Relaxed structures: P-3m1 Co2AlSi2(01-11) on P21/c MoO2(10-1)

5 cells of Co2AlSi2(01-11) on 4 of MoO2(10-1), with [5-4-13] along [101]; the film is strained by −0.3% and −1.5% in the plane and +0.9% along its normal. The learned potential PET-MAD placed the film on the substrate, for up to three pairs of terminations. DFT then relaxed up to 6 Å on each side of the interface, with the rest of the substrate held and the rest of the film rigid, and the same atoms of each slab alone.

The interface (25 Al, 50 Co, 40 Mo, 80 O and 50 Si atoms), relaxed in r2SCAN+rVV10:
245
Lattice="0 11.1374 0 -9.7303 -5.5687 0 0 0 40.32" pbc="T T F"
O -7.228 -1.689 7.403
O -7.228 3.88 7.403
O -2.363 3.88 7.403
O -2.363 9.448 7.403
O -6.726 1.195 7.702
O -1.861 1.195 7.702
O -6.726 6.764 7.702
O -1.861 6.764 7.702
Mo -7.285 -0.331 8.722
Mo -2.42 -0.331 8.722
Mo -7.285 5.237 8.722
Mo -2.42 5.237 8.722
Mo -7.229 -2.923 8.868
Mo -7.229 2.646 8.868
Mo -2.364 2.646 8.868
Mo -2.364 8.215 8.868
O -8.385 -4.403 9.595
O -8.385 1.166 9.595
O -3.52 1.166 9.595
O -3.52 6.735 9.595
O -8.429 -1.586 9.758
O -3.564 -1.586 9.758
O -8.429 3.983 9.758
O -3.564 3.983 9.758
O -5.944 -0.245 10.019
O -1.079 -0.244 10.019
O -5.944 5.324 10.019
O -1.079 5.324 10.019
O -5.864 -2.936 10.144
O -5.864 2.633 10.144
O -0.999 2.633 10.144
O -0.999 8.202 10.144
Mo -9.72 -4.528 11.129
Mo -9.72 1.041 11.129
Mo -4.855 1.041 11.129
Mo -4.855 6.609 11.129
Mo -4.906 -1.433 11.25
Mo -4.906 4.136 11.25
Mo -0.041 4.136 11.25
Mo -0.041 9.704 11.25
O -8.761 -3.008 12.108
O -8.761 2.561 12.108
O -3.896 2.561 12.108
O -3.896 8.13 12.108
O -8.648 -0.145 12.268
O -3.783 -0.145 12.268
O -8.648 5.424 12.268
O -3.783 5.424 12.268
O -6.242 1.197 12.447
O -1.377 1.197 12.447
O -6.242 6.765 12.447
O -1.377 6.765 12.447
O -6.33 -1.52 12.605
O -6.33 4.048 12.605
O -1.464 4.048 12.605
O -1.464 9.617 12.605
Mo -7.336 -3.097 13.508
Mo -7.336 2.472 13.508
Mo -2.471 2.472 13.508
Mo -2.471 8.04 13.508
Mo -7.26 0.005 13.671
Mo -2.395 0.005 13.671
Mo -7.26 5.574 13.671
Mo -2.395 5.574 13.671
O -8.291 -1.581 14.49
O -3.428 -1.575 14.54
O -8.293 3.999 14.488
O -3.444 3.997 14.538
O -8.418 1.292 14.641
O -8.405 -4.28 14.661
O -3.547 1.289 14.68
O -3.543 6.856 14.682
O -5.977 -2.92 14.932
O -5.986 2.633 14.946
O -1.092 2.627 14.896
O -1.1 8.202 14.892
O -0.986 -0.063 15.049
O -0.982 5.487 15.049
O -5.86 -0.068 15.083
O -5.87 5.503 15.09
Mo -9.66 -1.652 15.892
Mo -9.678 3.917 15.908
Mo -4.818 -1.635 15.967
Mo -4.832 3.91 15.954
Mo -4.923 1.456 16.137
Mo -0.01 1.45 16.067
Mo -4.911 7.043 16.098
Mo -0.012 7.034 16.061
O -8.656 -0.106 16.79
O -3.794 -0.143 16.91
O -8.492 2.747 16.936
O -3.812 5.425 16.93
O -8.691 5.458 16.864
O -8.498 -2.817 16.987
O -3.686 2.712 17.026
O -3.685 8.25 17.066
O -1.276 3.987 17.342
O -6.116 -1.324 17.444
O -1.276 9.575 17.355
O -1.349 1.236 17.541
O -6.15 4.202 17.491
O -1.378 6.831 17.517
O -6.258 1.475 17.61
O -6.206 7.04 17.612
Mo -2.486 -0.337 18.348
Mo -7.463 -0.059 18.316
Mo -2.52 5.186 18.255
Mo -7.4 5.536 18.308
Mo -7.32 -2.445 18.508
Mo -2.347 2.76 18.488
Mo -2.349 8.362 18.468
Mo -7.369 3.078 18.583
O -8.861 -1.256 19.046
O -8.746 1.509 19.001
O -3.613 1.181 19.144
O -8.877 4.28 19.108
O -8.246 -4.02 19.292
O -3.739 3.99 19.294
O -3.876 -1.736 19.376
O -3.084 6.638 19.464
Al -0.23 10.127 20.496
Si -4.847 -2.64 20.599
Si -3.155 0.763 20.705
Si -8.755 1.564 20.661
Si -1.054 3.663 20.709
Si -6.772 4.885 20.731
Co -2.659 -1.505 20.842
Co -8.637 -0.829 20.84
Al -8.543 -3.296 20.948
Al -4.52 3.7 20.878
Co -4.838 6.207 20.884
Co -1.051 1.342 20.992
Co -6.692 2.618 20.97
Al -6.548 0.299 21.193
Al -2.664 7.125 21.187
Co -6.538 -1.967 21.752
Co -0.66 8.135 21.814
Co -4.703 1.531 21.977
Co -2.61 4.776 21.952
Co -8.478 5.777 21.984
Si -0.516 5.755 22.184
Si -4.385 -0.828 22.298
Si -2.502 2.472 22.339
Si -8.292 3.516 22.283
Si -6.402 6.842 22.299
Si -8.168 -0.974 23.172
Si -0.388 1.26 23.223
Si -4.271 5.761 23.172
Si -2.31 9.074 23.201
Si -6.252 2.376 23.339
Co -8.021 -3.28 23.54
Co -6.077 0.035 23.602
Co -4.159 3.433 23.599
Co -2.166 6.763 23.563
Co -0.267 10.083 23.564
Al -5.965 -2.246 24.065
Al -4.028 1.123 24.14
Al -2.1 4.47 24.148
Al -0.126 7.778 24.076
Al -7.935 5.571 24.166
Co -0.009 5.48 24.543
Co -3.904 -1.194 24.553
Co -1.952 2.149 24.577
Co -7.823 3.26 24.585
Co -5.842 6.607 24.562
Si -9.553 -2.408 24.94
Si -3.711 7.617 24.946
Si -1.777 -0.192 24.965
Si -7.636 0.896 24.965
Si -5.666 4.294 24.977
Si -7.475 -3.601 25.937
Si -5.529 -0.26 25.937
Si -3.583 3.081 25.937
Si -9.421 4.195 25.937
Si -1.637 6.422 25.937
Co -5.347 -2.589 26.339
Co -3.401 0.752 26.339
Co -9.239 1.866 26.339
Co -1.455 4.093 26.339
Co -7.293 5.207 26.339
Al -3.293 -1.54 26.819
Al -9.131 -0.427 26.819
Al -1.347 1.801 26.819
Al -7.185 2.915 26.819
Al -5.239 6.256 26.819
Co -9.019 -2.723 27.294
Co -1.235 -0.495 27.294
Co -7.073 0.618 27.294
Co -5.127 3.96 27.294
Co -3.181 7.301 27.294
Si -8.836 -5.052 27.695
Si -6.89 -1.711 27.695
Si -4.944 1.63 27.695
Si -2.998 4.972 27.695
Si -1.052 8.313 27.695
Si -2.85 0.442 28.675
Si -8.688 1.556 28.675
Si -0.904 3.783 28.675
Si -6.742 4.897 28.675
Si -4.796 8.238 28.675
Co -8.512 -0.779 29.049
Co -0.728 1.449 29.049
Co -6.566 2.562 29.049
Co -4.62 5.904 29.049
Co -2.674 9.245 29.049
Al -8.388 -3.081 29.533
Al -6.442 0.26 29.533
Al -4.496 3.602 29.533
Al -2.55 6.943 29.533
Al -0.604 10.284 29.533
Co -6.344 -2.03 30.015
Co -4.398 1.312 30.015
Co -2.452 4.653 30.015
Co -8.29 5.766 30.015
Co -0.505 7.994 30.015
Si -4.227 -1.016 30.426
Si -2.281 2.325 30.426
Si -8.119 3.439 30.426
Si -0.335 5.667 30.426
Si -6.173 6.78 30.426
Si -7.959 -1.094 31.359
Si -0.175 1.133 31.359
Si -6.013 2.247 31.359
Si -4.067 5.588 31.359
Si -2.121 8.929 31.359
Co -7.798 -3.416 31.777
Co -5.852 -0.075 31.777
Co -3.906 3.266 31.777
Co -1.96 6.607 31.777
Co -0.014 9.949 31.777
Al -5.852 -2.301 32.516
Al -3.906 1.04 32.516
Al -1.96 4.381 32.516
Al -7.798 5.495 32.516
Al -0.013 7.722 32.516
Co -3.68 -1.32 32.633
Co -9.518 -0.206 32.633
Co -1.734 2.021 32.633
Co -7.572 3.135 32.633
Co -5.626 6.476 32.633
Si -9.464 -2.468 32.898
Si -1.68 -0.241 32.898
Si -7.518 0.873 32.898
Si -5.572 4.214 32.898
Si -3.626 7.555 32.898

The strained slab of P-3m1 Co2AlSi2(01-11) alone (25 Al, 50 Co and 50 Si atoms), relaxed in r2SCAN+rVV10:
125
Lattice="0 11.1374 0 -9.7303 -5.5687 0 0 0 25.6" pbc="T T F"
Si -4.934 -2.823 6.772
Si -2.988 0.519 6.772
Si -8.826 1.632 6.772
Si -1.042 3.86 6.772
Si -6.88 4.973 6.772
Al -8.519 -3.005 7.019
Co -8.758 -0.638 7.004
Al -6.573 0.336 7.019
Co -0.973 1.589 7.005
Co -6.811 2.703 7.005
Al -4.627 3.677 7.019
Co -4.865 6.044 7.005
Al -2.681 7.018 7.019
Co -2.919 9.385 7.005
Al -0.735 10.359 7.019
Co -6.627 -1.862 7.822
Co -4.681 1.479 7.822
Co -2.735 4.82 7.822
Co -8.573 5.934 7.822
Co -0.788 8.162 7.822
Si -4.503 -0.85 8.264
Si -2.557 2.491 8.264
Si -8.395 3.605 8.264
Si -0.611 5.832 8.264
Si -6.449 6.946 8.264
Si -8.244 -0.925 9.221
Si -0.459 1.302 9.221
Si -6.298 2.416 9.221
Si -4.351 5.757 9.221
Si -2.405 9.098 9.221
Co -8.09 -3.245 9.571
Co -6.144 0.096 9.571
Co -4.198 3.438 9.571
Co -2.252 6.779 9.571
Co -0.306 10.12 9.571
Al -6.035 -2.198 10.074
Al -4.088 1.143 10.074
Al -2.142 4.484 10.074
Al -7.981 5.598 10.074
Al -0.196 7.826 10.074
Co -3.973 -1.154 10.564
Co -2.027 2.187 10.564
Co -7.866 3.301 10.564
Co -0.081 5.528 10.564
Co -5.92 6.642 10.564
Si -9.63 -2.373 10.942
Si -1.846 -0.146 10.942
Si -7.684 0.968 10.942
Si -5.738 4.309 10.942
Si -3.792 7.65 10.942
Si -7.544 -3.56 11.921
Si -5.598 -0.219 11.921
Si -3.652 3.122 11.921
Si -9.49 4.236 11.921
Si -1.706 6.463 11.921
Co -5.417 -2.548 12.323
Co -3.471 0.793 12.323
Co -9.309 1.907 12.323
Co -1.525 4.134 12.323
Co -7.363 5.248 12.323
Al -3.363 -1.499 12.803
Al -9.201 -0.385 12.803
Al -1.417 1.842 12.803
Al -7.255 2.956 12.803
Al -5.309 6.297 12.803
Co -9.089 -2.682 13.279
Co -1.305 -0.454 13.279
Co -7.143 0.66 13.279
Co -5.197 4.001 13.279
Co -3.251 7.342 13.279
Si -8.906 -5.011 13.68
Si -6.96 -1.67 13.68
Si -5.014 1.671 13.68
Si -3.068 5.013 13.68
Si -1.122 8.354 13.68
Si -2.919 0.483 14.659
Si -8.758 1.597 14.659
Si -0.973 3.825 14.659
Si -6.812 4.938 14.659
Si -4.865 8.279 14.659
Co -8.582 -0.738 15.033
Co -0.798 1.49 15.033
Co -6.636 2.604 15.033
Co -4.69 5.945 15.033
Co -2.744 9.286 15.033
Al -8.458 -3.04 15.517
Al -6.512 0.302 15.517
Al -4.566 3.643 15.517
Al -2.62 6.984 15.517
Al -0.674 10.325 15.517
Co -6.413 -1.989 16
Co -4.467 1.353 16
Co -2.521 4.694 16
Co -8.359 5.808 16
Co -0.575 8.035 16
Si -4.296 -0.975 16.41
Si -2.35 2.367 16.41
Si -8.188 3.48 16.41
Si -0.404 5.708 16.41
Si -6.242 6.822 16.41
Si -8.028 -1.053 17.343
Si -0.244 1.174 17.343
Si -6.082 2.288 17.343
Si -4.136 5.629 17.343
Si -2.19 8.97 17.343
Co -7.867 -3.375 17.761
Co -5.921 -0.034 17.761
Co -3.975 3.307 17.761
Co -2.029 6.649 17.761
Co -0.083 9.99 17.761
Al -5.921 -2.26 18.501
Al -3.975 1.081 18.501
Al -2.029 4.422 18.501
Al -7.867 5.536 18.501
Al -0.083 7.763 18.501
Co -3.75 -1.279 18.618
Co -9.588 -0.165 18.618
Co -1.804 2.062 18.618
Co -7.642 3.176 18.618
Co -5.696 6.517 18.618
Si -9.533 -2.427 18.882
Si -1.749 -0.2 18.882
Si -7.587 0.914 18.882
Si -5.641 4.255 18.882
Si -3.695 7.596 18.882
